Relaxed structures from a DFT study of an O vacancy holding one H in amorphous In-Ga oxide (In:Ga = 3:1)

They can include metastable forms and reference structures, such as a clean host or a free molecule. Learned potentials proposed many of the starting structures, and made any amorphous part.

A periodic cell (Ga18HIn54O107, charge +1), relaxed in r2SCAN:
180
Lattice="13.272 0 0 0 13.272 0 0 0 13.272" pbc="T T T"
O 8.703 7.373 0.048
O 0.147 11.966 -0.001
O 5.866 2.424 0.237
O 5.24 12.97 0.241
O 8.601 4.795 0.285
O 3.289 2.396 0.356
O 3.736 5.23 0.365
O 8.825 9.91 0.355
O 11.463 2.909 0.486
O 1.102 6.949 0.504
O 5.939 7.277 0.832
Ga 12.695 10.431 0.846
O 3.305 10.511 0.832
In 12.286 0.33 0.931
In 9.642 11.724 0.854
Ga 7.457 6.128 1.14
In 6.961 0.797 1.209
In 12.755 4.39 1.151
O 11.345 5.977 1.32
O 6.1 10.495 1.287
In 12.571 7.764 1.385
In 9.714 2.718 1.494
In 4.707 3.737 1.564
O 1.51 4.11 1.574
Ga 9.097 8.627 1.67
In 1.877 2.039 1.796
O 11.506 11.43 1.949
In 4.375 11.974 1.918
O 6.51 4.704 2.033
In 2.365 6.033 2.005
In 5.002 8.833 2.075
O 10.847 8.656 2.337
O 10.803 1.056 2.434
O 0.423 0.78 2.507
O 8.078 1.88 2.649
O 8.548 6.893 2.564
H 2.206 10.497 2.649
O 8.591 12.183 2.646
Ga 10.134 5.892 2.707
O 3.184 7.893 2.692
O 9.432 4.229 2.931
O 5.891 13.221 2.915
O 3.629 2.611 3.015
O 12.336 3.746 3.064
O 0.47 6.708 3.139
O 8.167 9.353 3.181
In 6.968 11.089 3.342
O 3.825 5.236 3.428
O 4.877 10.579 3.541
O 3.109 12.944 3.462
In 7.518 3.712 3.6
O 1.846 10.508 3.559
O 5.918 7.802 3.714
In 11.158 10.409 3.776
In 9.151 0.4 3.946
In 12.144 1.892 3.885
In 1.491 8.413 3.952
In 1.069 12.725 4.078
In 4.716 1.191 4.201
Ga 7.691 7.88 4.247
O 10.84 6.137 4.422
In 12.882 5.12 4.452
Ga 3.432 3.838 4.643
O 5.91 3.017 4.726
In 4.439 6.824 4.749
O 12.571 11.763 4.75
O 1.557 4.284 4.966
O 13.074 9.094 5.048
In 3.669 11.424 5.052
O 10.735 1.036 5.157
O 0.303 1.063 5.158
O 7.88 6.154 5.185
O 10.266 9.176 5.165
O 9.926 11.775 5.229
O 7.882 0.993 5.502
O 2.607 7.593 5.54
O 3.248 2.216 5.604
O 9.005 3.629 5.588
Ga 9.538 5.366 5.577
O 7.193 11.096 5.614
O 4.756 13.091 5.828
O 12.172 3.518 5.889
In 11.532 7.773 5.922
O 7.866 8.655 6.008
Ga 8.995 10.269 6.054
O 1.713 11.787 6.051
Ga 11.392 12.676 6.078
O 3.889 5.083 6.166
O 13.073 6.322 6.214
Ga 0.242 10.52 6.169
In 1.036 2.574 6.28
O 4.191 10.015 6.419
In 7.227 2.827 6.537
In 1.874 5.757 6.547
In 6.755 12.942 6.54
O 5.427 7.415 6.584
In 10.387 2.344 6.825
In 6.138 9.459 6.841
Ga 6.993 6.466 6.855
O 10.357 6.109 7.052
O 6.523 4.68 7.327
O 12.288 11.372 7.294
In 3.906 1.279 7.443
In 3.001 8.724 7.446
O 11.363 0.594 7.548
O 5.982 1.53 7.638
In 12.218 4.909 7.661
O 1.132 9.708 7.696
O 0.981 4.149 7.768
Ga 4.736 4.623 7.82
O 1.721 1.304 7.887
O 11.411 8.58 7.889
O 9.404 10.543 7.887
O 8.64 2.351 8.126
In 1.557 12.448 8.115
O 1.915 7.001 8.185
O 3.792 3.182 8.392
O 7.774 7.038 8.401
O 11.091 3.446 8.489
Ga 11.22 10.408 8.516
O 7.065 12.523 8.531
O 3.583 12.666 8.496
In 0.146 8.125 8.83
O 5.91 10.103 8.815
In 9.864 7.123 8.893
O 12.159 6.374 9.222
O 4.848 5.782 9.255
In 1.906 3.078 9.351
O 3.7 8.567 9.408
In 11.738 0.497 9.533
In 7.173 1.371 9.453
In 8.686 11.604 9.591
In 5.226 12.011 9.555
O 10.883 11.786 9.824
In 9.591 3.578 9.878
O 0.432 12.594 9.938
In 3.037 6.633 9.999
O 12.39 9.578 10.023
In 6.822 6.033 10.058
O 0.065 1.988 10.215
Ga 5.224 9.121 10.238
O 8.967 5.723 10.393
O 8.534 0.18 10.509
O 7.587 3.223 10.472
O 9.733 8.558 10.493
O 5.583 0.53 10.623
O 2.008 4.876 10.567
O 1.031 7.473 10.719
O 10.597 1.735 10.853
O 6.398 7.946 11.032
O 2.775 2.246 11.1
In 13.016 5.832 11.076
O 7.579 10.649 11.098
O 11.14 4.524 11.256
O 4.774 10.695 11.347
In 13.066 11.135 11.31
In 1.325 0.709 11.439
Ga 11.321 8.781 11.375
O 1.714 10.171 11.676
In 12.184 2.767 11.822
O 3.713 7.467 11.92
In 8.141 8.806 11.875
Ga 9.35 0.707 12.029
O 6.133 5.301 11.959
O 2.939 12.864 11.985
In 4.4 1.179 12.206
O 11.721 7.199 12.214
In 9.981 5.889 12.381
Ga 3.153 11.103 12.361
In 7.27 3.571 12.473
In 2.341 3.953 12.476
O 0.265 4.375 12.458
In 1.866 8.293 12.455
O 11.611 10.139 12.554
In 6.489 11.421 12.697
Ga 4.959 6.454 12.78
O 10.708 13.084 12.918
O 0.405 1.561 13.1
O 8.62 2.034 13.102
O 8.016 12.767 13.21

A periodic cell (Ga18HIn54O107, charge +1), relaxed in HSE06:
180
Lattice="13.272 0 0 0 13.272 0 0 0 13.272" pbc="T T T"
O 8.717 7.384 0.039
O 7.972 12.751 0
O 5.836 2.435 0.213
O 8.562 4.823 0.228
O 5.205 12.972 0.234
O 3.238 2.377 0.36
O 11.339 3.172 0.4
O 3.738 5.21 0.378
O 8.848 9.91 0.367
O 1.105 6.958 0.55
O 5.935 7.251 0.837
Ga 12.661 10.387 0.843
In 12.31 0.215 0.94
O 3.28 10.587 0.865
In 9.609 11.732 0.88
In 12.758 4.445 1.128
Ga 7.466 6.127 1.135
In 6.924 0.828 1.186
O 6.083 10.482 1.291
O 11.416 6.052 1.403
In 9.733 2.669 1.478
In 4.713 3.731 1.549
In 12.629 7.799 1.541
O 1.506 4.133 1.559
Ga 9.113 8.62 1.675
In 1.893 2.093 1.871
O 11.512 11.443 1.936
In 4.388 11.98 1.943
O 6.518 4.676 2.028
In 2.381 6.046 2.021
In 5.034 8.817 2.108
O 10.872 1.072 2.387
O 10.841 8.728 2.374
O 0.486 0.752 2.47
O 8.108 1.837 2.638
O 8.568 6.877 2.552
Ga 10.14 5.866 2.705
O 3.199 7.908 2.695
H 2.224 10.509 2.672
O 8.646 12.125 2.72
O 9.434 4.204 2.887
O 5.891 13.248 2.895
O 3.653 2.633 3.021
O 12.408 3.733 3.044
O 0.512 6.729 3.19
O 8.125 9.321 3.163
In 6.981 11.078 3.356
O 3.811 5.254 3.456
O 3.133 12.937 3.511
In 7.542 3.673 3.567
O 1.868 10.512 3.58
O 4.907 10.594 3.564
O 5.912 7.771 3.728
In 11.139 10.447 3.784
In 12.168 1.888 3.856
In 9.154 0.393 3.963
In 1.532 8.431 3.99
In 1.091 12.724 4.09
In 4.732 1.201 4.211
Ga 7.682 7.877 4.26
O 10.843 6.116 4.422
In 12.882 5.109 4.451
O 5.97 2.983 4.714
Ga 3.423 3.856 4.661
O 12.583 11.778 4.745
In 4.44 6.819 4.778
O 1.558 4.288 4.986
O 10.758 1.038 5.127
O 0.356 1.106 5.101
O 13.106 9.092 5.074
In 3.695 11.441 5.078
O 7.898 6.177 5.203
O 10.287 9.197 5.185
O 9.938 11.78 5.248
O 7.917 0.981 5.526
O 3.285 2.23 5.601
O 9.016 3.636 5.584
Ga 9.543 5.373 5.585
O 2.624 7.592 5.562
O 7.197 11.115 5.626
O 4.785 13.104 5.832
O 12.19 3.516 5.879
In 11.543 7.784 5.926
O 7.854 8.687 5.999
Ga 8.997 10.273 6.069
O 1.71 11.793 6.086
Ga 11.404 12.669 6.078
O 3.879 5.088 6.184
O 13.068 6.315 6.202
Ga 0.25 10.517 6.195
In 1.024 2.589 6.285
O 4.186 10.002 6.417
In 7.247 2.822 6.534
In 1.865 5.764 6.558
O 5.444 7.421 6.58
In 6.769 12.95 6.555
In 10.388 2.331 6.802
In 6.135 9.465 6.849
Ga 6.988 6.453 6.856
O 10.358 6.126 7.049
O 6.518 4.669 7.299
O 12.266 11.352 7.283
In 3.925 1.304 7.441
O 11.402 0.606 7.528
In 2.995 8.732 7.467
O 5.995 1.542 7.64
In 12.215 4.907 7.644
O 1.125 9.676 7.704
O 0.977 4.15 7.773
Ga 4.743 4.618 7.825
O 1.733 1.329 7.871
O 11.394 8.572 7.894
O 9.379 10.537 7.901
O 8.644 2.322 8.116
In 1.576 12.501 8.124
O 1.925 7.001 8.19
O 3.794 3.185 8.402
O 11.053 3.465 8.433
O 7.765 7.047 8.389
Ga 11.2 10.403 8.512
O 7.057 12.531 8.542
O 3.594 12.693 8.479
In 0.142 8.112 8.83
O 5.881 10.13 8.81
In 9.845 7.135 8.875
O 4.863 5.793 9.239
O 12.184 6.364 9.186
In 1.906 3.084 9.354
O 3.714 8.553 9.412
In 11.735 0.478 9.52
In 7.168 1.363 9.459
In 8.669 11.604 9.605
In 5.213 12.034 9.558
In 9.584 3.561 9.842
O 10.849 11.798 9.79
O 0.428 12.57 9.932
In 3.05 6.621 9.992
O 12.387 9.572 10.009
In 6.811 6.091 10.061
O 0.04 1.981 10.189
Ga 5.221 9.15 10.243
O 8.941 5.723 10.354
O 7.619 3.181 10.48
O 9.721 8.562 10.48
O 8.482 0.157 10.551
O 5.544 0.552 10.613
O 2.059 4.863 10.569
O 1.016 7.439 10.717
O 10.585 1.703 10.834
In 12.981 5.809 11.045
O 6.406 7.984 11.031
O 2.731 2.238 11.112
O 7.572 10.656 11.124
O 11.12 4.506 11.167
In 13.132 11.076 11.304
In 1.272 0.724 11.437
Ga 11.319 8.75 11.353
O 4.76 10.718 11.35
O 1.741 10.119 11.705
In 12.143 2.764 11.813
O 6.113 5.296 11.924
O 3.701 7.426 11.923
In 8.157 8.823 11.886
Ga 9.344 0.712 12.029
O 2.881 12.861 11.951
O 11.663 7.133 12.125
In 4.347 1.158 12.198
In 9.945 5.862 12.312
O 0.265 4.37 12.425
In 1.854 8.232 12.444
Ga 3.136 11.118 12.388
In 7.254 3.569 12.452
In 2.332 3.954 12.477
O 11.655 10.092 12.524
In 6.465 11.424 12.71
Ga 4.955 6.431 12.786
O 0.23 1.521 13.036
O 10.664 13.085 12.959
O 8.588 2.022 13.109
O 0.156 11.896 13.266

A periodic cell (Ga18HIn54O107, charge +1), relaxed in r2SCAN:
180
Lattice="13.272 0 0 0 13.272 0 0 0 13.272" pbc="T T T"
O 8.754 7.344 0.068
O 0.217 11.802 0.088
O 5.882 2.414 0.184
O 5.205 12.961 0.23
O 8.646 4.754 0.291
O 3.281 2.29 0.416
O 3.753 5.214 0.384
O 8.722 9.898 0.409
O 11.464 2.896 0.498
O 1.105 6.873 0.503
O 2.942 10.955 0.685
H 2.004 11.232 0.782
In 12.291 0.23 0.907
O 5.991 7.237 0.867
Ga 12.623 10.315 0.88
In 9.612 11.688 0.893
Ga 7.507 6.089 1.143
In 6.946 0.788 1.198
In 12.811 4.293 1.201
O 5.806 10.452 1.192
O 11.397 5.925 1.352
In 9.718 2.692 1.49
In 4.77 3.728 1.497
In 12.616 7.69 1.471
O 1.573 4.012 1.65
Ga 9.092 8.6 1.693
O 6.546 4.681 2.038
O 11.489 11.386 1.961
In 4.327 12.013 1.954
In 2.101 1.888 2.062
In 2.373 6.026 2.057
In 5.097 8.737 2.175
O 10.847 8.655 2.328
O 0.386 0.765 2.438
O 10.78 1 2.412
O 3.147 8 2.512
O 8.072 1.865 2.635
O 8.579 6.863 2.592
Ga 10.166 5.851 2.72
O 8.563 12.147 2.676
O 9.447 4.199 2.943
O 5.904 13.216 2.917
O 3.026 0.044 3.124
O 3.805 2.747 3.072
O 12.313 3.741 3.117
O 8.041 9.315 3.138
O 0.533 6.762 3.184
In 6.941 11.115 3.424
O 3.818 5.353 3.51
In 7.545 3.693 3.612
O 4.877 10.627 3.568
In 12.188 1.823 3.815
O 5.925 7.764 3.823
In 11.244 10.373 3.816
In 9.178 0.384 3.94
In 1.59 8.599 3.894
O 2.001 10.682 3.884
In 1.122 12.682 4.028
In 4.778 1.224 4.215
Ga 7.725 7.858 4.283
O 10.87 6.126 4.432
In 12.918 5.129 4.466
Ga 3.485 3.893 4.674
O 12.586 11.823 4.748
O 5.979 3.034 4.788
In 4.476 6.813 4.898
O 0.468 1.138 5.025
O 1.596 4.313 4.978
O 13.038 9.151 4.963
O 10.782 1.027 5.141
O 10.235 9.137 5.132
In 3.618 11.324 5.144
O 7.913 6.137 5.222
O 9.938 11.756 5.237
O 7.883 0.962 5.478
O 2.628 7.653 5.522
O 3.312 2.252 5.607
O 9.056 3.612 5.608
Ga 9.579 5.35 5.593
O 7.203 11.074 5.645
O 4.717 13.047 5.76
O 12.229 3.528 5.932
In 11.557 7.789 5.918
O 7.893 8.639 6.032
Ga 9.018 10.258 6.065
Ga 0.284 10.547 6.148
Ga 11.401 12.65 6.079
O 3.917 5.098 6.232
O 13.088 6.346 6.229
O 1.687 11.878 6.199
In 1.044 2.604 6.283
In 1.884 5.799 6.537
O 4.253 10.006 6.534
In 6.731 12.931 6.524
In 7.279 2.812 6.557
O 5.477 7.396 6.691
In 10.452 2.341 6.809
Ga 7.053 6.444 6.902
In 6.194 9.432 6.913
O 10.383 6.095 7.068
O 12.243 11.305 7.256
In 3.922 1.317 7.443
O 6.571 4.666 7.383
O 11.466 0.599 7.519
In 3.002 8.717 7.481
O 6.001 1.499 7.613
O 1.1 9.61 7.631
In 12.247 4.91 7.68
O 1.024 4.192 7.771
O 1.761 1.378 7.907
Ga 4.781 4.633 7.874
O 11.4 8.547 7.902
O 9.4 10.504 7.903
O 8.684 2.291 8.121
O 1.961 6.982 8.212
In 1.574 12.551 8.163
O 3.847 3.192 8.446
O 7.809 7.044 8.445
O 11.1 3.444 8.485
Ga 11.224 10.378 8.52
O 7.089 12.51 8.511
O 3.623 12.699 8.481
In 0.151 8.097 8.833
In 9.898 7.106 8.911
O 5.979 10.1 8.868
O 4.881 5.782 9.316
O 12.184 6.354 9.251
In 7.21 1.345 9.443
In 1.937 3.151 9.367
O 3.723 8.569 9.442
In 11.731 0.489 9.518
In 5.254 12.024 9.534
In 8.681 11.559 9.601
O 10.889 11.769 9.822
In 9.616 3.564 9.877
O 0.394 12.584 9.937
In 3.06 6.63 10.037
O 12.397 9.56 10.032
O 0.078 2.05 10.128
In 6.861 6.015 10.096
Ga 5.265 9.093 10.247
O 7.606 3.217 10.445
O 8.997 5.7 10.419
O 8.534 0.132 10.522
O 9.745 8.541 10.512
O 5.625 0.526 10.622
O 2.008 4.897 10.641
O 1.041 7.459 10.723
O 10.596 1.696 10.847
O 2.801 2.307 11.133
In 13.068 5.782 11.099
O 6.413 7.923 11.076
O 7.585 10.624 11.129
O 11.171 4.49 11.248
In 1.333 0.762 11.315
O 4.784 10.678 11.327
In 13.026 11.13 11.337
Ga 11.347 8.729 11.376
O 1.694 10.115 11.611
O 2.974 12.882 11.658
In 12.183 2.724 11.819
In 8.163 8.783 11.904
Ga 9.368 0.655 12.03
O 6.173 5.295 12.007
O 3.73 7.481 11.968
Ga 3.128 11.147 12.075
In 4.404 1.176 12.181
O 11.754 7.153 12.208
In 10.036 5.851 12.401
In 7.317 3.548 12.45
O 0.275 4.313 12.502
In 1.845 8.248 12.469
In 2.332 3.9 12.577
O 11.584 10.095 12.565
In 6.471 11.405 12.707
Ga 4.982 6.452 12.807
O 0.238 1.388 12.907
O 10.702 12.981 12.906
O 8.636 1.992 13.088
O 7.997 12.733 13.239

A periodic cell (Ga18HIn54O107, charge +1), relaxed in HSE06:
180
Lattice="13.272 0 0 0 13.272 0 0 0 13.272" pbc="T T T"
O 7.961 12.725 0.018
O 8.759 7.365 0.058
O 0.231 11.752 0.103
O 5.87 2.418 0.173
O 8.614 4.79 0.236
O 5.184 12.962 0.216
O 3.262 2.282 0.414
O 3.753 5.194 0.395
O 8.747 9.907 0.414
O 11.417 3.023 0.463
O 1.116 6.892 0.545
O 2.915 11.02 0.701
H 1.977 11.297 0.769
In 12.304 0.149 0.921
O 5.984 7.209 0.863
Ga 12.594 10.285 0.887
In 9.581 11.703 0.93
Ga 7.512 6.09 1.141
O 5.737 10.425 1.142
In 6.922 0.808 1.19
In 12.811 4.324 1.195
O 11.459 5.972 1.419
In 9.74 2.647 1.484
In 4.769 3.715 1.492
O 1.567 4.019 1.632
In 12.658 7.716 1.583
Ga 9.099 8.603 1.696
O 6.55 4.657 2.025
O 11.486 11.39 1.959
In 4.339 12.015 1.958
In 2.107 1.894 2.073
In 2.377 6.031 2.074
In 5.113 8.727 2.172
O 0.415 0.741 2.424
O 10.819 0.999 2.399
O 10.837 8.701 2.357
O 3.163 8.003 2.542
O 8.101 1.831 2.626
O 8.591 6.857 2.579
Ga 10.172 5.839 2.719
O 8.585 12.12 2.736
O 9.443 4.186 2.892
O 5.899 13.238 2.898
O 3.039 0.045 3.136
O 3.801 2.757 3.07
O 12.359 3.724 3.115
O 7.991 9.299 3.112
O 0.566 6.768 3.229
O 3.794 5.357 3.53
In 6.955 11.12 3.474
In 7.562 3.66 3.574
O 4.907 10.65 3.568
In 12.216 1.809 3.794
O 5.908 7.739 3.815
In 11.255 10.385 3.831
In 1.619 8.607 3.929
O 2.024 10.687 3.942
In 9.195 0.382 3.955
In 1.146 12.686 4.047
In 4.774 1.228 4.21
Ga 7.702 7.86 4.28
O 10.87 6.108 4.433
In 12.911 5.116 4.474
Ga 3.457 3.899 4.682
O 12.605 11.835 4.749
O 6.032 2.993 4.762
In 4.462 6.813 4.903
O 0.512 1.168 4.993
O 1.586 4.309 5.005
O 13.056 9.159 4.974
O 10.809 1.031 5.13
O 7.929 6.161 5.231
O 10.261 9.152 5.156
In 3.646 11.329 5.159
O 9.956 11.757 5.247
O 7.924 0.948 5.501
O 2.631 7.646 5.545
O 3.346 2.259 5.605
O 9.07 3.621 5.606
Ga 9.581 5.36 5.601
O 7.206 11.101 5.662
O 4.737 13.048 5.749
O 12.239 3.529 5.943
In 11.568 7.796 5.929
O 7.879 8.679 6.003
Ga 9.026 10.265 6.074
Ga 11.414 12.648 6.083
O 3.901 5.101 6.239
O 13.081 6.339 6.223
Ga 0.293 10.548 6.168
O 1.685 11.88 6.243
In 1.019 2.613 6.297
In 7.298 2.805 6.542
O 4.25 9.978 6.522
In 6.738 12.95 6.532
In 1.873 5.799 6.551
O 5.49 7.396 6.668
In 10.454 2.333 6.8
Ga 7.04 6.423 6.892
In 6.192 9.429 6.916
O 10.384 6.111 7.068
O 12.226 11.288 7.246
O 6.559 4.65 7.347
In 3.934 1.346 7.442
O 11.486 0.605 7.517
In 2.993 8.718 7.493
O 6.008 1.511 7.606
O 1.091 9.574 7.631
In 12.241 4.911 7.676
O 1.015 4.192 7.785
O 1.767 1.402 7.9
Ga 4.781 4.629 7.867
O 11.388 8.54 7.914
O 9.378 10.495 7.912
O 8.682 2.277 8.111
O 1.966 6.979 8.219
In 1.593 12.597 8.179
O 7.796 7.049 8.421
O 3.842 3.199 8.455
O 11.068 3.462 8.453
Ga 11.208 10.376 8.516
O 7.085 12.526 8.517
O 3.634 12.733 8.468
In 0.148 8.084 8.84
In 9.874 7.122 8.891
O 5.955 10.128 8.851
O 12.207 6.343 9.234
O 4.893 5.791 9.292
In 7.21 1.344 9.445
In 1.936 3.156 9.377
O 3.739 8.554 9.437
In 11.73 0.462 9.516
In 5.25 12.051 9.527
In 8.67 11.57 9.605
O 10.851 11.777 9.785
In 9.613 3.552 9.857
O 0.397 12.563 9.944
In 3.072 6.618 10.028
O 12.404 9.562 10.023
O 0.066 2.038 10.13
In 6.848 6.07 10.092
Ga 5.267 9.121 10.238
O 8.974 5.706 10.376
O 7.641 3.177 10.461
O 9.739 8.539 10.507
O 8.495 0.121 10.556
O 5.594 0.553 10.604
O 2.039 4.891 10.648
O 1.031 7.437 10.73
O 10.598 1.666 10.836
O 2.768 2.301 11.147
In 13.044 5.769 11.086
O 6.43 7.963 11.057
O 7.582 10.637 11.141
O 11.142 4.472 11.209
In 1.3 0.771 11.329
O 4.779 10.706 11.31
In 13.115 11.071 11.344
Ga 11.349 8.715 11.357
O 1.742 10.077 11.642
O 2.934 12.882 11.652
In 12.153 2.723 11.817
In 8.176 8.807 11.909
Ga 9.367 0.662 12.032
O 6.153 5.285 11.964
O 3.728 7.437 11.962
O 11.708 7.11 12.141
Ga 3.143 11.159 12.102
In 4.374 1.165 12.173
In 9.992 5.854 12.33
In 7.307 3.548 12.44
O 0.269 4.309 12.481
In 1.855 8.2 12.463
O 11.638 10.068 12.537
In 2.323 3.904 12.582
In 6.458 11.41 12.711
Ga 4.976 6.418 12.81
O 0.145 1.346 12.886
O 10.663 12.985 12.954
O 8.627 1.992 13.094

A periodic cell (Ga18HIn54O107, charge +1), relaxed in r2SCAN:
180
Lattice="13.272 0 0 0 13.272 0 0 0 13.272" pbc="T T T"
O 4.799 12.434 0.019
O 5.788 2.317 0.1
O 8.855 7.53 0.093
O 8.516 4.887 0.218
O 3.608 9.731 0.339
O 9.746 10.062 0.294
O 3.728 5.106 0.416
O 3.197 2.172 0.512
O 11.442 2.689 0.546
O 1.319 7.036 0.533
Ga 11.635 10.405 0.714
O 5.946 7.141 0.808
In 12.145 0.337 0.929
In 12.658 7.463 1.114
O 6.618 10.11 1.15
In 9.268 11.936 1.136
H 2.307 12.148 1.065
In 12.744 4.145 1.215
Ga 7.465 6.117 1.2
In 6.872 0.847 1.305
O 11.351 5.812 1.321
In 9.65 2.64 1.534
In 4.736 3.586 1.506
Ga 9.374 8.654 1.583
O 1.508 4.032 1.673
In 4.954 8.897 1.744
O 6.501 4.639 2.011
In 3.83 12.262 1.954
In 2.393 6.016 2.126
O 11.29 8.787 2.069
In 2.01 1.918 2.205
O 11.194 11.529 2.158
O 5.309 0.435 2.532
O 0.232 0.834 2.491
O 8.667 6.91 2.546
O 10.628 1.012 2.555
O 7.981 1.921 2.705
Ga 10.186 5.774 2.732
O 3.285 7.961 2.778
O 8.055 12.375 2.75
O 9.361 4.194 2.901
O 3.678 2.887 3.149
O 0.531 6.796 3.13
O 8.601 9.421 3.124
O 12.21 3.771 3.152
O 4.779 10.86 3.24
In 6.888 10.727 3.3
O 2.823 0.22 3.489
O 3.901 5.455 3.553
O 6.087 8.268 3.621
In 7.472 3.759 3.663
O 1.937 10.708 3.844
In 12.079 1.873 3.922
In 1.552 8.618 3.935
In 11.238 10.409 3.897
In 9.078 0.397 4.037
In 0.984 12.721 4.119
Ga 7.866 7.906 4.152
In 4.658 1.337 4.284
O 10.868 6.14 4.419
In 12.942 5.165 4.453
In 4.483 7.187 4.578
O 5.891 3.131 4.839
Ga 3.567 4.022 4.75
O 12.509 11.845 4.835
O 1.61 4.378 4.955
O 13.061 9.178 5.039
In 3.587 11.379 5.029
O 0.342 1.174 5.128
O 7.912 6.125 5.104
O 10.688 1.034 5.238
O 10.332 9.154 5.208
O 9.854 11.782 5.263
O 7.736 0.99 5.478
O 2.616 7.702 5.545
O 9.038 3.636 5.624
Ga 9.585 5.369 5.595
O 7.141 11.03 5.553
O 3.291 2.352 5.707
O 4.698 13.054 5.712
O 12.216 3.569 5.933
O 7.95 8.634 5.909
In 11.607 7.794 5.994
Ga 9.006 10.244 6.056
O 13.116 6.359 6.227
Ga 0.255 10.564 6.237
O 1.644 11.88 6.21
Ga 11.326 12.66 6.155
In 1.097 2.643 6.279
O 3.904 5.138 6.285
O 4.256 9.97 6.331
O 5.504 7.418 6.428
In 1.93 5.85 6.532
In 6.659 12.879 6.488
In 7.258 2.813 6.576
Ga 7.007 6.41 6.778
In 6.209 9.416 6.799
In 10.455 2.369 6.869
O 10.412 6.136 7.053
O 12.161 11.279 7.301
O 6.562 4.668 7.382
In 3.009 8.778 7.447
In 3.903 1.328 7.494
O 11.414 0.591 7.589
O 5.97 1.5 7.607
In 12.291 4.925 7.686
O 1.119 9.689 7.729
O 1.059 4.206 7.775
O 1.758 1.37 7.94
Ga 4.751 4.608 7.857
O 9.335 10.419 7.904
O 11.44 8.536 8.002
O 8.667 2.278 8.131
O 1.943 7.032 8.218
In 1.579 12.532 8.191
O 7.796 7.032 8.315
O 3.633 12.649 8.389
O 3.867 3.178 8.543
O 11.077 3.516 8.489
O 7.051 12.527 8.482
Ga 11.16 10.349 8.576
O 6.064 10.092 8.753
In 9.87 7.106 8.887
In 0.21 8.136 8.914
O 4.867 5.832 9.22
O 12.278 6.336 9.294
In 7.13 1.352 9.439
In 1.923 3.125 9.388
O 3.795 8.567 9.359
In 5.214 12.01 9.512
In 11.717 0.348 9.567
In 8.616 11.578 9.562
O 10.746 11.719 9.814
In 9.584 3.507 9.87
O 0.352 12.519 9.933
In 6.835 6.002 9.989
In 3.065 6.635 10.002
O 0.066 2.027 10.128
Ga 5.355 9.075 10.137
O 12.434 9.608 10.149
O 7.591 3.194 10.439
O 8.962 5.734 10.36
O 8.4 0.124 10.558
O 5.526 0.541 10.582
O 9.966 8.432 10.598
O 1.984 4.885 10.659
O 10.577 1.583 10.845
O 1.107 7.55 10.828
O 6.557 7.934 10.932
In 13.249 5.738 11.066
O 2.763 2.294 11.19
O 7.788 10.619 11.236
O 4.936 10.656 11.181
In 1.305 0.721 11.302
O 11.019 4.33 11.276
Ga 11.614 8.509 11.418
In 0.102 10.988 11.43
O 1.974 10.25 11.613
O 2.913 12.799 11.579
In 12.144 2.663 11.8
O 6.09 5.197 11.849
O 3.837 7.311 11.846
In 8.285 8.752 11.804
Ga 9.261 0.71 12.017
In 4.315 1.057 12.195
O 11.797 6.857 12.207
In 9.972 5.798 12.317
Ga 3.439 11.178 12.347
In 7.228 3.544 12.431
O 0.224 4.269 12.527
In 2.205 8.421 12.537
In 2.289 3.818 12.641
In 6.443 11.285 12.69
Ga 4.961 6.273 12.784
O 0.195 1.322 12.887
O 12.55 9.188 12.905
O 8.568 2.062 13.105
O 10.406 13.122 13.146
O 12.732 11.744 13.229
O 7.733 12.807 13.251
